Relaxed structures from a DFT study of an adlayer of dmap on Cu(111)

They can include metastable forms and reference structures, such as a clean host or a free molecule. Learned potentials proposed many of the starting structures, and made any amorphous part.

A slab (C20Cu100H48N4O4), relaxed in rev-vdW-DF2 with the first 50 atoms held:
176
Lattice="12.7551 0 0 -6.3776 11.0463 0 0 0 27.5" pbc="T T F"
Cu 1.275 0.736 6
Cu 3.826 0.736 6
Cu 6.378 0.736 6
Cu 8.929 0.736 6
Cu 11.48 0.736 6
Cu 0 2.946 6
Cu 2.551 2.946 6
Cu 5.102 2.946 6
Cu 7.653 2.946 6
Cu 10.204 2.946 6
Cu -1.276 5.155 6
Cu 1.275 5.155 6
Cu 3.826 5.155 6
Cu 6.378 5.155 6
Cu 8.929 5.155 6
Cu -2.551 7.364 6
Cu 0 7.364 6
Cu 2.551 7.364 6
Cu 5.102 7.364 6
Cu 7.653 7.364 6
Cu -3.827 9.573 6
Cu -1.276 9.573 6
Cu 1.275 9.573 6
Cu 3.826 9.573 6
Cu 6.378 9.573 6
Cu 0 0 8.083
Cu 2.551 0 8.083
Cu 5.102 0 8.083
Cu 7.653 0 8.083
Cu 10.204 0 8.083
Cu -1.276 2.209 8.083
Cu 1.276 2.209 8.083
Cu 3.826 2.209 8.083
Cu 6.378 2.209 8.083
Cu 8.929 2.209 8.083
Cu -2.551 4.418 8.083
Cu 0 4.418 8.083
Cu 2.551 4.418 8.083
Cu 5.102 4.418 8.083
Cu 7.653 4.418 8.083
Cu -3.827 6.628 8.083
Cu -1.276 6.628 8.083
Cu 1.275 6.628 8.083
Cu 3.826 6.628 8.083
Cu 6.378 6.628 8.083
Cu -5.102 8.837 8.083
Cu -2.551 8.837 8.083
Cu 0 8.837 8.083
Cu 2.551 8.837 8.083
Cu 5.102 8.837 8.083
Cu 10.217 1.467 10.137
Cu -1.263 3.678 10.144
Cu -2.579 5.877 10.148
Cu 7.643 5.883 10.146
Cu -3.838 8.098 10.108
Cu 3.815 8.102 10.118
Cu -2.534 10.293 10.131
Cu 2.533 10.3 10.133
Cu 0 1.48 10.165
Cu 2.536 1.48 10.153
Cu 5.119 1.474 10.159
Cu 7.643 1.487 10.183
Cu 1.27 3.678 10.171
Cu 3.826 3.687 10.153
Cu 6.377 3.688 10.178
Cu 8.909 3.687 10.154
Cu -0.01 5.927 10.157
Cu 2.563 5.88 10.152
Cu 5.098 5.878 10.177
Cu -1.261 8.103 10.175
Cu 1.253 8.094 10.183
Cu 6.363 8.135 10.167
Cu -5.125 10.316 10.177
Cu -0.001 10.312 10.155
Cu 5.119 10.316 10.184
Cu 3.812 0.694 12.136
Cu -2.589 7.366 12.149
Cu 1.324 0.7 12.222
Cu 8.959 0.742 12.169
Cu 11.425 0.721 12.222
Cu 2.513 2.948 12.212
Cu 5.122 2.893 12.193
Cu 10.199 2.956 12.159
Cu -1.3 5.157 12.176
Cu 1.242 5.198 12.171
Cu 6.332 5.244 12.218
Cu 2.547 7.361 12.204
Cu 5.069 7.391 12.18
Cu 7.648 7.408 12.151
Cu 1.335 9.543 12.193
Cu -3.82 9.553 12.164
Cu -1.321 9.562 12.235
Cu 3.82 9.558 12.169
Cu 6.392 0.741 12.265
Cu 7.664 2.88 12.279
Cu -0.014 3.019 12.272
Cu 3.799 5.226 12.298
Cu 8.967 5.196 12.26
Cu -0.054 7.358 12.382
Cu 6.365 9.554 12.415
O 0.014 1.387 13.619
O 3.867 3.591 13.619
O 7.562 4.447 13.619
O 0.143 10.188 13.667
H -2.47 7.366 14.723
N -0.388 7.579 14.739
H 2.894 1.473 14.772
H -0.936 5.545 14.756
H 6.128 7.592 14.825
H -1.914 9.05 14.797
N 6.355 9.695 14.783
H 2.588 10.264 14.826
H 4.66 1.286 14.902
H 0.81 5.856 14.928
H 1.624 8.117 14.857
H 4.605 8.511 14.888
H -4.544 8.727 14.935
H -4.439 10.495 14.882
H 4.62 10.852 14.889
C -0.128 1.19 15.017
C 3.933 3.334 15.019
C 7.451 4.622 15.035
H 8.333 6.573 14.959
C 0.471 9.941 15.026
H 10.748 2.252 15.137
H 8.045 0.691 15.206
C -0.189 6.208 15.22
C -1.718 8.034 15.162
C 5.646 8.488 15.243
C 3.792 1.844 15.293
H 6.82 2.59 15.319
H 6.436 5.012 15.256
H 2.859 5.18 15.306
H 9.49 5.267 15.321
C 0.662 8.444 15.295
C -5.019 9.653 15.283
C 5.636 10.869 15.316
H 8.573 2.83 15.389
H -0.57 3.271 15.395
H 4.919 3.681 15.376
C 1.751 10.665 15.421
H 0.876 1.255 15.484
H 1.873 3.705 15.512
C 8.469 5.635 15.517
C -1.01 2.285 15.606
C 7.604 3.257 15.717
C 2.857 4.152 15.739
H -0.364 10.322 15.651
H -0.288 6.156 16.326
H -1.814 8.01 16.27
H 3.689 1.652 16.373
H 0.723 8.304 16.399
H 5.654 8.423 16.352
H -4.993 9.681 16.394
H 5.547 10.768 16.422
H 1.976 10.531 16.493
H 8.349 5.836 16.592
H -1.123 2.17 16.696
H 4.993 5.023 17.07
N 7.515 3.335 17.18
N 3.062 4.166 17.186
H 5.549 2.589 17.335
H 9.529 3.916 17.407
H 3.679 6.208 17.365
H 6.814 1.35 17.627
H 1.106 3.542 17.634
C 4.035 5.174 17.587
H 9.234 2.184 17.742
C 6.544 2.422 17.766
C 8.807 3.209 17.837
H 1.348 5.312 17.796
C 1.826 4.315 17.938
H 4.224 5.099 18.668
H 6.474 2.613 18.848
H 8.702 3.436 18.909
H 2.032 4.194 19.012

A slab (C20Cu100H48N4O4), relaxed in rev-vdW-DF2 with the first 50 atoms held:
176
Lattice="12.7551 0 0 -6.3776 11.0463 0 0 0 27.5" pbc="T T F"
Cu 1.275 0.736 6
Cu 3.826 0.736 6
Cu 6.378 0.736 6
Cu 8.929 0.736 6
Cu 11.48 0.736 6
Cu 0 2.946 6
Cu 2.551 2.946 6
Cu 5.102 2.946 6
Cu 7.653 2.946 6
Cu 10.204 2.946 6
Cu -1.276 5.155 6
Cu 1.275 5.155 6
Cu 3.826 5.155 6
Cu 6.378 5.155 6
Cu 8.929 5.155 6
Cu -2.551 7.364 6
Cu 0 7.364 6
Cu 2.551 7.364 6
Cu 5.102 7.364 6
Cu 7.653 7.364 6
Cu -3.827 9.573 6
Cu -1.276 9.573 6
Cu 1.275 9.573 6
Cu 3.826 9.573 6
Cu 6.378 9.573 6
Cu 0 0 8.083
Cu 2.551 0 8.083
Cu 5.102 0 8.083
Cu 7.653 0 8.083
Cu 10.204 0 8.083
Cu -1.276 2.209 8.083
Cu 1.276 2.209 8.083
Cu 3.826 2.209 8.083
Cu 6.378 2.209 8.083
Cu 8.929 2.209 8.083
Cu -2.551 4.418 8.083
Cu 0 4.418 8.083
Cu 2.551 4.418 8.083
Cu 5.102 4.418 8.083
Cu 7.653 4.418 8.083
Cu -3.827 6.628 8.083
Cu -1.276 6.628 8.083
Cu 1.275 6.628 8.083
Cu 3.826 6.628 8.083
Cu 6.378 6.628 8.083
Cu -5.102 8.837 8.083
Cu -2.551 8.837 8.083
Cu 0 8.837 8.083
Cu 2.551 8.837 8.083
Cu 5.102 8.837 8.083
Cu 5.112 1.457 10.148
Cu 10.213 1.467 10.128
Cu -1.26 3.675 10.139
Cu -2.574 5.882 10.145
Cu 2.549 5.879 10.148
Cu 7.647 5.891 10.149
Cu -3.839 8.107 10.109
Cu 3.82 8.093 10.118
Cu -2.537 10.303 10.143
Cu 2.534 10.298 10.129
Cu 0.009 1.481 10.16
Cu 2.541 1.491 10.185
Cu 7.635 1.484 10.179
Cu 1.278 3.685 10.195
Cu 3.818 3.686 10.152
Cu 6.384 3.697 10.151
Cu 8.911 3.691 10.152
Cu 0.007 5.916 10.179
Cu 5.099 5.876 10.182
Cu -1.265 8.107 10.166
Cu 1.252 8.095 10.176
Cu 6.37 8.139 10.162
Cu -5.124 10.325 10.18
Cu -0.002 10.311 10.161
Cu 5.119 10.314 10.173
Cu 5.117 2.904 12.143
Cu 10.192 2.953 12.149
Cu -2.596 7.376 12.141
Cu 1.331 0.716 12.242
Cu 3.829 0.729 12.197
Cu 8.951 0.737 12.159
Cu 11.423 0.718 12.196
Cu -1.302 5.15 12.167
Cu 1.236 5.204 12.232
Cu 3.861 5.208 12.249
Cu 6.344 5.207 12.227
Cu 2.553 7.375 12.178
Cu 5.088 7.388 12.173
Cu 7.648 7.407 12.157
Cu 1.339 9.545 12.191
Cu -3.821 9.569 12.166
Cu -1.329 9.568 12.238
Cu 3.826 9.555 12.159
Cu 6.374 0.743 12.281
Cu 2.59 2.917 12.276
Cu 7.652 2.874 12.251
Cu -0.02 3.006 12.253
Cu 8.982 5.213 12.27
Cu -0.073 7.358 12.349
Cu 6.373 9.563 12.406
O -0.031 1.407 13.609
O 7.627 4.406 13.601
O 2.814 4.327 13.724
O 0.132 10.113 13.666
H -1.28 5.535 14.737
H -2.664 7.406 14.707
N -0.571 7.513 14.726
N 6.339 9.723 14.742
H 0.487 5.684 14.829
H 6.219 7.612 14.806
H 4.651 8.457 14.833
H -2.019 9.06 14.796
H 2.563 9.982 14.841
H 4.548 10.799 14.772
H 6.747 2.381 14.93
H 1.466 7.936 14.865
H -4.526 8.844 14.948
H -4.494 10.617 14.871
C -0.259 1.199 14.995
H 10.583 2.203 14.996
H 4.402 3.832 14.952
C 3.345 4.163 15.046
C 7.367 4.427 15.007
C 0.428 9.824 15.023
H 8.138 0.476 15.227
H 2.632 2.15 15.232
H 6.33 4.785 15.158
C -0.458 6.122 15.177
H 3.993 6.221 15.221
C -1.876 8.031 15.151
C 5.687 8.489 15.204
C 5.541 10.858 15.25
H 8.468 2.604 15.295
H 8.227 6.383 15.259
C 0.519 8.317 15.289
C -5.045 9.755 15.273
H -0.787 3.261 15.359
C 1.757 10.445 15.434
H 0.708 1.29 15.522
C -1.21 2.261 15.532
C 7.453 2.985 15.529
H 2.276 5.929 15.549
H 9.361 5.042 15.575
H -0.385 10.257 15.642
C 8.32 5.38 15.703
C 3.283 5.535 15.741
C 2.56 3.099 15.787
H 1.502 3.395 15.857
H -0.515 6.052 16.286
H -1.974 8.002 16.259
H 5.677 8.44 16.313
H 5.404 10.742 16.349
H 0.558 8.181 16.395
H -5.046 9.798 16.384
H 1.966 10.285 16.505
H 5.251 2.014 16.583
H 11.364 2.133 16.611
H 2.944 2.963 16.809
H 8.089 5.45 16.777
N 7.138 2.865 16.953
H 5.306 4.453 17.141
H 6.448 0.844 17.216
N 3.477 5.519 17.188
C 6.099 1.898 17.272
H 5.5 6.222 17.266
H 3.346 7.647 17.476
H 9.051 3.473 17.59
C 4.868 5.358 17.578
H 1.814 6.727 17.62
H 8.786 1.707 17.688
C 8.301 2.702 17.809
C 2.894 6.688 17.823
H 5.732 2.075 18.296
H 4.937 5.268 18.673
H 8.002 2.807 18.864
H 3.037 6.624 18.912

A slab (C20Cu100H48N4O4), relaxed in rev-vdW-DF2 with the first 50 atoms held:
176
Lattice="12.7551 0 0 -6.3776 11.0463 0 0 0 27.5" pbc="T T F"
Cu 1.275 0.736 6
Cu 3.826 0.736 6
Cu 6.378 0.736 6
Cu 8.929 0.736 6
Cu 11.48 0.736 6
Cu 0 2.946 6
Cu 2.551 2.946 6
Cu 5.102 2.946 6
Cu 7.653 2.946 6
Cu 10.204 2.946 6
Cu -1.276 5.155 6
Cu 1.275 5.155 6
Cu 3.826 5.155 6
Cu 6.378 5.155 6
Cu 8.929 5.155 6
Cu -2.551 7.364 6
Cu 0 7.364 6
Cu 2.551 7.364 6
Cu 5.102 7.364 6
Cu 7.653 7.364 6
Cu -3.827 9.573 6
Cu -1.276 9.573 6
Cu 1.275 9.573 6
Cu 3.826 9.573 6
Cu 6.378 9.573 6
Cu 0 0 8.083
Cu 2.551 0 8.083
Cu 5.102 0 8.083
Cu 7.653 0 8.083
Cu 10.204 0 8.083
Cu -1.276 2.209 8.083
Cu 1.276 2.209 8.083
Cu 3.826 2.209 8.083
Cu 6.378 2.209 8.083
Cu 8.929 2.209 8.083
Cu -2.551 4.418 8.083
Cu 0 4.418 8.083
Cu 2.551 4.418 8.083
Cu 5.102 4.418 8.083
Cu 7.653 4.418 8.083
Cu -3.827 6.628 8.083
Cu -1.276 6.628 8.083
Cu 1.275 6.628 8.083
Cu 3.826 6.628 8.083
Cu 6.378 6.628 8.083
Cu -5.102 8.837 8.083
Cu -2.551 8.837 8.083
Cu 0 8.837 8.083
Cu 2.551 8.837 8.083
Cu 5.102 8.837 8.083
Cu -0.006 1.48 10.147
Cu 10.176 1.456 10.148
Cu -1.265 3.671 10.147
Cu 3.807 3.686 10.136
Cu 6.375 3.709 10.138
Cu 8.92 3.702 10.127
Cu -2.559 5.889 10.14
Cu -3.836 8.092 10.147
Cu -1.277 8.094 10.125
Cu 3.822 8.1 10.131
Cu -2.555 10.305 10.108
Cu 2.527 1.491 10.167
Cu 5.117 1.461 10.152
Cu 7.634 1.454 10.175
Cu 1.261 3.688 10.2
Cu 0.022 5.884 10.165
Cu 2.546 5.871 10.158
Cu 5.105 5.876 10.188
Cu 7.633 5.904 10.16
Cu 1.264 8.119 10.15
Cu 6.4 8.123 10.19
Cu -5.125 10.321 10.181
Cu 0.002 10.331 10.194
Cu 2.541 10.31 10.161
Cu 5.107 10.295 10.181
Cu 3.803 0.714 12.139
Cu 11.413 0.718 12.142
Cu 7.637 2.944 12.146
Cu 5.116 2.952 12.129
Cu 1.302 0.726 12.235
Cu 2.575 2.906 12.22
Cu 10.156 2.975 12.151
Cu -1.291 5.167 12.197
Cu 8.959 5.159 12.191
Cu -2.521 7.385 12.181
Cu -0.028 7.363 12.206
Cu 2.538 7.362 12.156
Cu 5.094 7.38 12.162
Cu 7.695 7.395 12.247
Cu 1.215 9.512 12.236
Cu 3.816 9.532 12.193
Cu -3.805 9.569 12.171
Cu -1.308 9.559 12.18
Cu 8.898 0.792 12.257
Cu -0.056 2.987 12.256
Cu 6.378 5.124 12.316
Cu 1.202 5.198 12.311
Cu 3.894 5.215 12.252
Cu 6.302 0.757 12.394
Cu 6.391 9.562 12.388
O -0.154 1.375 13.626
O 2.642 4.415 13.62
O 2.237 10.423 13.709
O 7.807 5.779 13.759
H -2.434 6.279 14.527
H 4.318 1.791 14.627
H 4.463 10.527 14.609
H 4.233 0.011 14.726
N 6.186 0.813 14.685
H 10.172 1.841 14.704
H 6.647 7.63 14.743
H 4.957 8.172 14.683
N 6.389 9.724 14.672
H 6.408 2.896 14.807
H -0.207 9.776 14.792
H 7.936 1.994 14.871
H 2.103 2.204 14.869
H 8.833 4.405 14.91
H -4.334 9.23 14.862
H -4.668 10.969 14.891
C -0.561 1.124 14.963
C 2.893 4.197 15.011
C 8.395 5.419 15.021
C 4.772 0.902 15.084
H 3.957 3.899 15.106
H -3.67 7.429 15.089
H 1.65 8.23 15.095
C 5.948 8.392 15.108
C 1.84 10.377 15.069
C 6.89 1.992 15.206
H -1.415 3.09 15.192
C -5.033 9.992 15.231
C 5.405 10.715 15.151
C 11.045 2.043 15.35
C -3.241 6.436 15.294
C 0.345 10.615 15.257
H 3.38 6.268 15.443
C 1.994 3.088 15.516
H 0.946 3.425 15.463
H 1.644 5.849 15.528
H 8.781 0.111 15.622
H 0.291 1.337 15.632
H 6.422 4.938 15.743
H 3.236 8.817 15.653
C 2.159 9.018 15.674
C 2.656 5.495 15.793
C 7.349 5.385 16.13
H -0.976 7.637 16.121
H 4.678 0.968 16.189
H 5.886 8.341 16.217
H 5.22 10.552 16.238
H 6.856 2.021 16.317
H -1.08 5.102 16.276
H -5.052 9.966 16.342
H 10.756 1.907 16.405
H 0.135 10.598 16.351
H 7.124 6.389 16.511
H 2.222 2.826 16.559
N -2.691 6.461 16.641
H -2.434 8.55 16.625
H 1.819 8.966 16.719
C -1.849 7.637 16.816
H 10.153 4.372 16.878
H 7.702 4.784 16.983
C -1.95 5.252 16.959
H 4.492 4.156 17.217
N 2.707 5.283 17.238
H 4.733 5.896 17.565
H 1.076 6.551 17.606
C 4.052 5.027 17.724
H -1.47 7.674 17.848
H -1.57 5.307 17.99
C 2.082 6.348 18.001
H 2.663 7.298 17.98
H 4.02 4.812 18.802
H 1.987 6.038 19.053

A slab (C30Cu100H72N6O6), relaxed in rev-vdW-DF2 with the first 50 atoms held:
214
Lattice="12.7551 0 0 -6.3776 11.0463 0 0 0 27.5" pbc="T T F"
Cu 1.275 0.736 6
Cu 3.826 0.736 6
Cu 6.378 0.736 6
Cu 8.929 0.736 6
Cu 11.48 0.736 6
Cu 0 2.946 6
Cu 2.551 2.946 6
Cu 5.102 2.946 6
Cu 7.653 2.946 6
Cu 10.204 2.946 6
Cu -1.276 5.155 6
Cu 1.275 5.155 6
Cu 3.826 5.155 6
Cu 6.378 5.155 6
Cu 8.929 5.155 6
Cu -2.551 7.364 6
Cu 0 7.364 6
Cu 2.551 7.364 6
Cu 5.102 7.364 6
Cu 7.653 7.364 6
Cu -3.827 9.573 6
Cu -1.276 9.573 6
Cu 1.275 9.573 6
Cu 3.826 9.573 6
Cu 6.378 9.573 6
Cu 0 0 8.083
Cu 2.551 0 8.083
Cu 5.102 0 8.083
Cu 7.653 0 8.083
Cu 10.204 0 8.083
Cu -1.276 2.209 8.083
Cu 1.276 2.209 8.083
Cu 3.826 2.209 8.083
Cu 6.378 2.209 8.083
Cu 8.929 2.209 8.083
Cu -2.551 4.418 8.083
Cu 0 4.418 8.083
Cu 2.551 4.418 8.083
Cu 5.102 4.418 8.083
Cu 7.653 4.418 8.083
Cu -3.827 6.628 8.083
Cu -1.276 6.628 8.083
Cu 1.275 6.628 8.083
Cu 3.826 6.628 8.083
Cu 6.378 6.628 8.083
Cu -5.102 8.837 8.083
Cu -2.551 8.837 8.083
Cu 0 8.837 8.083
Cu 2.551 8.837 8.083
Cu 5.102 8.837 8.083
Cu -0.027 1.461 10.132
Cu 2.563 1.47 10.14
Cu -1.302 3.682 10.136
Cu 1.275 3.684 10.111
Cu -2.56 5.878 10.14
Cu -0.023 5.881 10.141
Cu 2.553 5.9 10.141
Cu -3.829 8.125 10.14
Cu -1.286 8.124 10.125
Cu 3.819 8.094 10.142
Cu 10.193 1.445 10.22
Cu 5.09 1.489 10.162
Cu 7.661 1.485 10.175
Cu 3.84 3.709 10.171
Cu 6.385 3.691 10.161
Cu 8.91 3.679 10.18
Cu 5.11 5.89 10.172
Cu 7.644 5.884 10.179
Cu 1.287 8.122 10.174
Cu 6.359 8.127 10.178
Cu -5.098 10.293 10.187
Cu -2.565 10.329 10.159
Cu 0 10.305 10.163
Cu 2.532 10.315 10.154
Cu 5.108 10.307 10.155
Cu 6.341 0.748 12.147
Cu 1.298 0.78 12.13
Cu 0.02 2.946 12.122
Cu -2.558 7.371 12.133
Cu -0.031 7.37 12.144
Cu 3.812 9.562 12.127
Cu 10.195 2.856 12.199
Cu 2.537 2.964 12.184
Cu 5.088 2.978 12.227
Cu 1.25 5.13 12.164
Cu 3.78 5.106 12.242
Cu -1.21 5.203 12.233
Cu 8.883 5.227 12.229
Cu 2.462 7.383 12.21
Cu 5.153 7.414 12.188
Cu 7.664 7.397 12.186
Cu -1.287 9.568 12.192
Cu 8.889 0.702 12.29
Cu 11.488 0.735 12.267
Cu 3.818 0.805 12.262
Cu 7.64 2.913 12.267
Cu 6.381 5.205 12.277
Cu -3.837 9.544 12.301
Cu 1.242 9.514 12.316
Cu 6.422 9.584 12.325
O 10.212 4.375 13.513
O 3.814 6.702 13.537
O -2.486 10.342 13.708
O 6.457 3.744 13.764
O 5.448 10.549 13.838
O 1.598 10.729 13.851
H 0.615 1.747 14.296
H -1.192 8.15 14.424
H 1.541 0.232 14.516
H 4.651 1.776 14.501
H 0.942 5.486 14.529
H 6.369 1.337 14.688
H 9.618 1.473 14.69
H -1.164 2.616 14.691
H 5.908 7.774 14.703
H 1.371 7.193 14.761
C 10.196 4.195 14.935
H 5.973 6.011 14.889
C 0.758 0.872 14.954
H 3.261 4.803 14.975
H 9.133 6.017 14.998
C 3.986 6.833 14.954
H -2.874 8.144 15.029
H 3.224 10.036 14.961
C -1.968 10.069 15.032
C 12.239 0.071 15.091
C 5.553 1.946 15.114
C 5.923 3.408 15.069
H -0.969 10.522 15.09
C 2.304 10.637 15.101
H 9.339 3.55 15.16
H 5.004 3.998 15.181
H -0.413 4.13 15.234
C 5.471 6.923 15.243
C -1.873 8.574 15.185
C -1.292 3.485 15.349
C 1.073 6.285 15.307
H 3.49 7.772 15.272
H 11.429 0.739 15.413
H -1.892 6.176 15.353
C 9.052 1.002 15.51
C -2.789 5.564 15.562
H 3.179 0.627 15.66
H 8.134 1.577 15.672
C 3.345 5.655 15.7
H 0.101 6.47 15.783
H 6.782 9.311 15.799
H 1.112 1.235 15.931
H 7.9 3.455 15.899
H 1.217 8.935 15.901
H 5.367 1.595 16.14
C 6.003 10.014 16.142
C -2.874 10.718 16.087
C 6.907 3.805 16.184
H 6.972 4.909 16.238
H -1.505 8.272 16.174
H 5.039 9.459 16.191
C 1.45 9.969 16.198
H -3.79 10.098 16.223
N 2.059 5.936 16.299
H 5.656 7.049 16.322
H 0.491 10.511 16.279
H 9.646 1.023 16.433
H -1.346 3.121 16.385
H 4.014 5.341 16.511
H 1.552 3.874 16.617
H 7.903 6.753 16.615
N -3.159 5.559 16.976
C 1.649 4.842 17.164
C 8.737 6.68 17.326
H -3.485 7.651 17.332
N 4.118 0.007 17.378
H 11.863 1.346 17.442
H 4.53 3.494 17.415
H 3.074 1.833 17.473
N 6.612 3.222 17.496
H 2.649 7.929 17.466
N 2.147 9.98 17.495
N 6.401 10.49 17.47
H 0.682 5.077 17.627
H -1.443 4.589 17.729
H -1.201 9.27 17.808
H 7.756 0.858 17.892
C -2.048 5.486 17.907
H -1.376 6.375 17.851
C 11.861 0.424 18.04
H 8.651 3.062 18.001
H 2.393 4.708 17.963
H 7.275 8.651 17.965
H 10.819 0.042 18.099
C 3.245 0.938 18.091
C 5.379 3.721 18.071
C 2.25 8.689 18.148
H 5.407 4.825 18.248
C -1.966 9.924 18.244
H 2.253 0.495 18.322
H 8.316 6.525 18.334
C 7.703 3.394 18.445
C 6.542 9.359 18.373
C 1.624 10.976 18.42
H 1.265 8.312 18.519
H 5.583 8.813 18.533
H -2.868 9.313 18.475
H 7.833 4.45 18.766
H -2.438 5.43 18.935
H 0.698 10.63 18.93
H 3.728 1.25 19.028
H 5.198 3.232 19.04
H 2.919 8.774 19.021
H 12.203 0.684 19.053
H 8.749 0.151 19.201
H -1.567 10.301 19.197
H 7.496 2.79 19.343
H 6.905 9.706 19.353

A slab (C30Cu100H72N6O6), relaxed in rev-vdW-DF2 with the first 50 atoms held:
214
Lattice="12.7551 0 0 -6.3776 11.0463 0 0 0 27.5" pbc="T T F"
Cu 1.275 0.736 6
Cu 3.826 0.736 6
Cu 6.378 0.736 6
Cu 8.929 0.736 6
Cu 11.48 0.736 6
Cu 0 2.946 6
Cu 2.551 2.946 6
Cu 5.102 2.946 6
Cu 7.653 2.946 6
Cu 10.204 2.946 6
Cu -1.276 5.155 6
Cu 1.275 5.155 6
Cu 3.826 5.155 6
Cu 6.378 5.155 6
Cu 8.929 5.155 6
Cu -2.551 7.364 6
Cu 0 7.364 6
Cu 2.551 7.364 6
Cu 5.102 7.364 6
Cu 7.653 7.364 6
Cu -3.827 9.573 6
Cu -1.276 9.573 6
Cu 1.275 9.573 6
Cu 3.826 9.573 6
Cu 6.378 9.573 6
Cu 0 0 8.083
Cu 2.551 0 8.083
Cu 5.102 0 8.083
Cu 7.653 0 8.083
Cu 10.204 0 8.083
Cu -1.276 2.209 8.083
Cu 1.276 2.209 8.083
Cu 3.826 2.209 8.083
Cu 6.378 2.209 8.083
Cu 8.929 2.209 8.083
Cu -2.551 4.418 8.083
Cu 0 4.418 8.083
Cu 2.551 4.418 8.083
Cu 5.102 4.418 8.083
Cu 7.653 4.418 8.083
Cu -3.827 6.628 8.083
Cu -1.276 6.628 8.083
Cu 1.275 6.628 8.083
Cu 3.826 6.628 8.083
Cu 6.378 6.628 8.083
Cu -5.102 8.837 8.083
Cu -2.551 8.837 8.083
Cu 0 8.837 8.083
Cu 2.551 8.837 8.083
Cu 5.102 8.837 8.083
Cu -0.018 1.459 10.129
Cu 2.525 1.465 10.121
Cu 5.104 1.494 10.114
Cu -1.308 3.692 10.135
Cu 1.277 3.688 10.103
Cu -0.035 5.876 10.147
Cu 2.561 5.901 10.131
Cu -1.302 8.092 10.135
Cu -2.564 10.302 10.131
Cu 2.543 10.314 10.14
Cu 7.677 1.489 10.167
Cu 10.207 1.478 10.216
Cu 3.846 3.699 10.157
Cu 6.385 3.687 10.167
Cu 8.909 3.692 10.199
Cu -2.572 5.898 10.216
Cu 5.109 5.895 10.171
Cu 7.652 5.876 10.195
Cu -3.827 8.104 10.166
Cu 1.287 8.105 10.158
Cu 3.828 8.1 10.171
Cu 6.359 8.115 10.197
Cu -5.102 10.294 10.174
Cu -0.004 10.286 10.154
Cu 5.101 10.31 10.18
Cu 6.356 0.717 12.114
Cu 3.822 0.769 12.111
Cu 0.026 2.97 12.101
Cu 1.255 5.129 12.149
Cu -0.012 7.339 12.134
Cu 1.326 0.788 12.174
Cu 11.482 0.796 12.243
Cu 5.066 2.934 12.219
Cu 10.192 2.941 12.237
Cu 2.542 2.954 12.153
Cu 3.797 5.091 12.204
Cu 2.454 7.36 12.209
Cu 7.648 7.364 12.211
Cu -3.834 9.599 12.237
Cu -1.271 9.606 12.179
Cu 3.839 9.575 12.181
Cu 8.918 0.743 12.257
Cu 7.646 2.901 12.29
Cu -1.233 5.18 12.267
Cu 6.385 5.171 12.261
Cu 8.876 5.193 12.317
Cu -2.56 7.351 12.277
Cu 5.149 7.388 12.268
Cu 1.207 9.539 12.254
Cu 6.397 9.529 12.299
O 3.745 6.612 13.56
O 0.112 0.062 13.656
O -2.472 4.401 13.72
O -2.369 8.831 13.709
O 2.579 10.193 13.666
O 6.313 3.457 13.761
H -0.365 2.891 14.325
H 4.903 1.114 14.435
H 0.149 7.843 14.368
H 6.688 0.978 14.524
H 2.605 0.214 14.609
H 10.569 0.949 14.659
H 1.909 1.855 14.662
H -0.101 4.58 14.835
H 1.891 5.351 14.843
H -1.23 6.809 14.844
H 3.378 4.389 14.916
C 0.485 0.262 15.029
C 5.796 1.421 15.008
C 5.936 2.934 15.042
C -2.138 3.916 15.039
C 3.703 6.509 14.989
C -1.656 8.907 14.96
H -1.091 9.857 14.978
C 3.027 10.231 15.03
C 1.879 0.859 15.133
C -0.643 3.653 15.079
H 5.663 5.623 15.096
C -0.696 7.742 15.078
H 3.906 9.562 15.092
H 10.057 2.982 15.194
H 5.65 7.396 15.212
H 7.355 9.229 15.24
H 8.926 1.25 15.29
H 4.952 3.369 15.302
C 9.81 0.598 15.375
C 2.877 5.266 15.36
H 3.186 7.408 15.368
H -0.238 0.975 15.463
C 5.122 6.482 15.521
H 1.73 8.658 15.741
H 5.682 9.634 15.655
H 9.303 5.453 15.778
C 6.732 9.976 15.768
H 1.014 10.281 15.791
H -3.44 9.648 15.922
H 5.713 1.021 16.029
H 7.893 2.873 15.973
C 1.943 9.72 15.984
H -0.298 3.3 16.059
H 7.092 4.435 16.113
H -0.274 7.678 16.092
C -2.629 8.947 16.147
H 2.191 0.951 16.181
C 6.916 3.344 16.152
C -2.588 4.877 16.155
H -3.091 7.95 16.267
H 10.193 0.675 16.403
H -1.776 5.602 16.381
H 5.13 6.415 16.618
H 3.421 3.063 16.787
H 1.637 3.22 16.828
N 2.739 5.06 16.8
H 4.066 0.37 17.123
H 0.661 5.49 17.093
H 1.754 6.899 17.053
C 2.59 3.664 17.183
H 7.593 7.977 17.186
H 4.33 9.429 17.159
N -5.59 10.027 17.162
H 11.014 2.5 17.317
N 9.741 4.186 17.378
C 1.671 5.857 17.381
N -1.94 9.36 17.38
N 2.299 9.919 17.391
N 6.387 2.921 17.452
H 0.487 1.032 17.572
H 7.715 1.291 17.618
H 5.045 4.535 17.647
H 3.356 8.089 17.813
C 7.084 8.727 17.809
C 3.484 9.194 17.811
H 8.535 5.824 17.916
H 0.279 10.108 17.923
C -2.354 10.651 17.909
C 0.21 0.044 17.971
C 10.751 3.332 17.982
H -1.482 7.418 18.031
H 6.048 8.368 17.98
H 11.86 0.01 18.056
C 7.25 2.064 18.244
C 5.776 3.973 18.242
H 2.609 3.586 18.282
H -1.072 3.885 18.25
C 1.196 9.637 18.294
H -3.383 10.641 18.325
C 9.277 5.147 18.366
C -1.908 8.354 18.42
H 0.992 8.549 18.397
H 1.742 5.838 18.481
H 6.514 4.697 18.655
H -1.658 10.957 18.708
H 8.067 2.613 18.759
H -2.651 5.761 18.78
H -2.911 8.126 18.844
H 7.592 8.77 18.786
H 3.751 9.497 18.836
H 10.342 2.897 18.906
H 6.648 1.559 19.019
H -5.754 11.02 18.99
H 5.239 3.525 19.093
H 8.8 4.62 19.206
H -1.269 8.696 19.25
H 1.435 10.028 19.297
